Relaxed surfaces of HgGaIO6 (P-31c)

Miller indices refer to the conventional cell with roughly a = 5.1 Å, c = 9.9 Å. A slab's termination, or an adsorbate's site, needn't be the most stable one. Unless it was free, the lattice is the bulk crystal's, which may come from another functional.

A (0001) slab (8 Ga, 8 Hg, 8 I and 48 O atoms), relaxed in r2SCAN+rVV10:
72
Lattice="5.1214 0 0 0 8.8706 0 0 0 33.88" pbc="T T F"
Hg 0.009 8.832 7.93
O 2.093 0.073 8.364
O 4.101 1.777 8.438
O 4.101 7.05 8.399
O 1.648 2.756 8.528
O 1.505 6.103 8.496
O 4.455 4.471 8.583
I 0.003 5.871 9.549
I 2.567 1.539 9.552
Ga 0.037 3.007 9.589
Ga 2.534 7.347 9.558
O 3.272 0.061 10.506
O 0.988 1.537 10.59
O 3.582 6.106 10.645
O 0.838 7.289 10.556
O 3.495 2.72 10.672
O 0.679 4.524 10.708
Hg 2.596 4.465 12.022
Hg 5.096 8.846 12.065
O 4.219 1.677 13.424
O 1.556 2.808 13.419
O 4.466 4.376 13.432
O 1.647 6.129 13.43
O 4.113 7.233 13.436
O 1.928 8.812 13.421
Ga 2.563 1.478 14.482
I 0.006 2.953 14.482
Ga 5.12 5.91 14.496
I 2.556 7.392 14.496
O 0.912 1.682 15.545
O 3.572 2.8 15.544
O 0.651 4.374 15.545
O 3.462 6.116 15.554
O 1 7.249 15.553
O 3.209 8.813 15.552
Hg 5.118 0.012 16.944
Hg 2.564 4.423 16.936
O 1.91 0.061 18.335
O 4.11 1.635 18.336
O 1.649 2.753 18.335
O 4.474 4.493 18.328
O 1.561 6.057 18.327
O 4.22 7.189 18.326
I 2.555 1.483 19.398
Ga 5.119 2.957 19.398
I 0.005 5.914 19.384
Ga 2.562 7.395 19.384
O 3.216 0.059 20.448
O 3.57 6.073 20.444
O 0.914 7.177 20.45
O 1.004 1.628 20.461
O 3.463 2.759 20.456
O 0.632 4.493 20.459
Hg 2.586 4.459 21.815
Hg 5.086 8.841 21.858
O 4.187 1.716 23.208
O 4.101 7.199 23.235
O 1.882 8.782 23.172
O 1.573 2.899 23.29
O 1.723 6.017 23.324
O 4.411 4.374 23.374
Ga 2.524 1.428 24.291
I 5.116 2.896 24.328
Ga 0.026 5.959 24.322
I 2.557 7.435 24.331
O 3.227 8.835 25.297
O 0.912 1.68 25.352
O 3.581 2.658 25.442
O 1.056 7.203 25.384
O 0.467 4.362 25.516
O 3.581 6.256 25.481
Hg 2.552 4.474 25.95

A (11-24) slab (12 Ga, 12 Hg, 12 I and 72 O atoms), relaxed in r2SCAN+rVV10 with the first 48 atoms held:
108
Lattice="8.8706 0 0 0 14.1759 0 0 0 24.7234" pbc="T T F"
O 8.813 1.358 10.502
O 0.057 8.446 10.502
O 6.12 1.545 10.681
O 2.808 1.616 10.749
O 2.751 8.633 10.681
O 6.063 8.704 10.749
Ga 1.478 0.157 10.82
I 7.392 0.157 10.82
Hg 0 3.701 10.82
I 1.478 7.244 10.82
Ga 7.392 7.244 10.82
Hg 0 10.788 10.82
O 6.063 5.785 10.891
O 2.808 12.873 10.891
O 2.751 5.856 10.959
O 6.12 12.944 10.959
O 0.057 6.043 11.138
O 8.813 13.131 11.138
O 4.378 3.209 12.273
O 4.492 10.297 12.273
O 1.684 3.395 12.451
O 7.243 3.466 12.519
O 7.186 10.483 12.451
O 1.627 10.554 12.519
I 2.957 2.007 12.59
Ga 5.914 2.007 12.59
Hg 4.435 5.551 12.59
Ga 2.957 9.095 12.59
I 5.914 9.095 12.59
Hg 4.435 12.639 12.59
O 7.243 0.547 12.661
O 1.684 0.619 12.73
O 1.627 7.635 12.661
O 7.186 7.707 12.73
O 4.378 0.805 12.908
O 4.492 7.893 12.908
O 8.813 5.059 14.043
O 0.057 12.147 14.043
O 6.12 5.245 14.221
O 2.751 12.333 14.221
O 2.808 5.317 14.289
O 6.063 12.405 14.289
Hg 0 0.313 14.361
Ga 1.478 3.857 14.361
I 7.392 3.857 14.361
Hg 0 7.401 14.361
I 1.478 10.945 14.361
Ga 7.392 10.945 14.361
O 2.302 2.4 6.85
O 6.568 9.488 6.85
O 8.459 2.587 7.044
I 1.422 3.948 7.019
O 0.412 9.675 7.044
I 7.448 11.036 7.019
O 2.826 5.15 7.089
O 6.045 12.238 7.089
O 6.161 4.829 7.278
O 2.71 11.917 7.278
O 5.505 1.818 7.419
O 3.365 8.906 7.419
Ga 6.764 3.024 7.596
Ga 2.107 10.112 7.596
Hg 0.41 0.862 7.789
Hg 8.46 7.95 7.789
O 4.614 6.598 8.691
O 4.257 13.686 8.691
O 1.402 4.058 8.884
O 7.287 6.69 8.943
O 7.469 11.146 8.884
O 1.584 13.778 8.943
Hg 4.204 1.871 9.021
Ga 2.981 5.527 8.974
O 1.591 6.894 8.981
Hg 4.667 8.959 9.021
Ga 5.89 12.615 8.974
O 7.279 13.982 8.981
I 5.895 5.309 9.062
I 2.976 12.397 9.062
O 7.079 3.857 9.358
O 4.396 4.242 9.416
O 1.791 10.945 9.358
O 4.475 11.33 9.416
O 2.77 2.365 14.417
O 6.101 9.453 14.417
O 6.117 2.469 14.483
O 2.753 9.557 14.483
O 8.81 2.644 14.642
O 0.061 9.732 14.642
O 1.469 7.064 15.966
O 7.402 14.152 15.966
Hg 4.395 2.094 16.136
Ga 5.743 5.477 16.068
Hg 4.475 9.181 16.136
Ga 3.128 12.565 16.068
O 1.569 4.228 16.247
O 7.23 4.269 16.19
I 2.691 5.697 16.189
O 4.612 6.992 16.163
O 7.302 11.316 16.247
O 1.641 11.357 16.19
I 6.18 12.785 16.189
O 4.258 14.08 16.163
O 7.229 7.069 16.384
O 1.641 14.157 16.384
O 4.377 4.259 16.493
O 4.494 11.347 16.493
O 1.202 0.199 17.527
O 7.669 7.287 17.527

A (0001) slab (12 Ga, 12 Hg, 12 I and 72 O atoms), relaxed in r2SCAN+rVV10 with the first 38 atoms held:
108
Lattice="5.1214 0 0 0 8.8706 0 0 0 43.68" pbc="T T F"
Hg 0 0 16.94
Hg 2.561 4.435 16.94
O 1.912 0.057 18.33
O 4.116 1.627 18.33
O 1.654 2.751 18.33
O 4.473 4.492 18.33
O 1.555 6.063 18.33
O 4.215 7.186 18.33
I 2.561 1.478 19.39
Ga 0 2.957 19.39
I 0 5.914 19.39
Ga 2.561 7.392 19.39
O 3.209 0.057 20.45
O 1.006 1.627 20.45
O 3.467 2.751 20.45
O 0.649 4.492 20.45
O 3.566 6.063 20.45
O 0.906 7.186 20.45
Hg 0 0 21.84
Hg 2.561 4.435 21.84
O 4.215 1.684 23.23
O 1.555 2.808 23.23
O 4.473 4.378 23.23
O 1.654 6.12 23.23
O 4.116 7.243 23.23
O 1.912 8.813 23.23
Ga 2.561 1.478 24.29
I 0 2.957 24.29
Ga 0 5.914 24.29
I 2.561 7.392 24.29
O 0.906 1.684 25.35
O 3.566 2.808 25.35
O 0.649 4.378 25.35
O 3.467 6.12 25.35
O 1.006 7.243 25.35
O 3.209 8.813 25.35
Hg 0 0 26.74
Hg 2.561 4.435 26.74
Hg 0.009 8.832 7.93
O 2.093 0.074 8.364
O 4.101 1.778 8.438
O 4.1 7.051 8.399
O 1.648 2.756 8.528
O 1.504 6.103 8.497
O 4.454 4.472 8.583
I 0.002 5.871 9.549
I 2.567 1.54 9.552
Ga 0.036 3.008 9.589
Ga 2.534 7.348 9.558
O 3.272 0.062 10.506
O 0.988 1.538 10.59
O 3.581 6.107 10.645
O 0.837 7.29 10.556
O 3.495 2.72 10.672
O 0.678 4.525 10.708
Hg 2.596 4.465 12.022
Hg 5.096 8.848 12.065
O 4.218 1.677 13.424
O 1.555 2.808 13.42
O 4.466 4.375 13.432
O 1.647 6.129 13.43
O 4.114 7.233 13.435
O 1.928 8.814 13.421
Ga 2.563 1.48 14.483
I 0.005 2.952 14.484
Ga 5.12 5.91 14.494
I 2.557 7.393 14.494
O 0.911 1.682 15.546
O 3.571 2.803 15.545
O 0.651 4.375 15.546
O 3.463 6.117 15.553
O 1.001 7.247 15.552
O 3.209 8.813 15.552
O 1.91 0.06 28.134
O 4.111 1.632 28.135
O 1.65 2.754 28.134
O 4.473 4.493 28.128
O 1.56 6.059 28.128
O 4.22 7.189 28.127
I 2.556 1.483 29.196
Ga 5.119 2.956 29.197
I 0.003 5.913 29.186
Ga 2.562 7.396 29.186
O 3.217 0.06 30.248
O 3.568 6.073 30.245
O 1.006 1.627 30.26
O 3.464 2.758 30.256
O 0.632 4.492 30.259
O 0.913 7.177 30.25
Hg 2.586 4.458 31.615
Hg 5.086 8.841 31.658
O 4.187 1.715 33.008
O 4.102 7.199 33.034
O 1.882 8.781 32.972
O 1.572 2.897 33.09
O 1.724 6.016 33.124
O 4.411 4.373 33.174
Ga 2.524 1.428 34.091
I 5.115 2.896 34.128
Ga 0.027 5.958 34.122
I 2.558 7.435 34.131
O 3.228 8.834 35.097
O 0.912 1.679 35.152
O 3.581 2.658 35.242
O 1.057 7.202 35.183
O 0.468 4.362 35.316
O 3.582 6.255 35.281
Hg 2.552 4.474 35.75
